Relaxed structures from a DFT study of gaseous V(SH)3; name: tris(sulfanyl)vanadium

They can include metastable forms and fragments. An ion may have rearranged or come apart. Learned potentials proposed many of the starting structures.

The neutral form of V(SH)3 (3 H, 3 S and 1 V atoms, triplet), relaxed in ωB97X-D3(BJ):
7
pbc="F F F"
V -0.008 -0.216 -0.317
S -1.246 1.529 0.334
H -0.571 1.79 1.463
S -0.199 -2.106 0.856
H -1.449 -1.793 1.24
S 1.995 0.122 -1.231
H 1.477 0.673 -2.346

The cation of V(SH)3 (3 H, 3 S and 1 V atoms, charge +1, doublet), relaxed in ωB97X-D3(BJ):
7
pbc="F F F"
V -0.181 -0.165 -0.356
S -0.683 1.866 0.151
H -1.195 1.627 1.373
S -0.047 -1.409 1.377
H -1.022 -2.222 0.902
S 1.719 -0.37 -1.321
H 1.409 0.673 -2.128

The anion of V(SH)3 (3 H, 3 S and 1 V atoms, charge -1, quartet), relaxed in ωB97X-D3(BJ):
7
pbc="F F F"
V 0.014 -0.279 -0.087
S -1.41 1.55 0.401
H -0.451 2.343 0.906
S -0.66 -2.477 0.47
H -1.056 -2.195 1.721
S 2.046 0.137 -1.23
H 1.516 0.921 -2.181
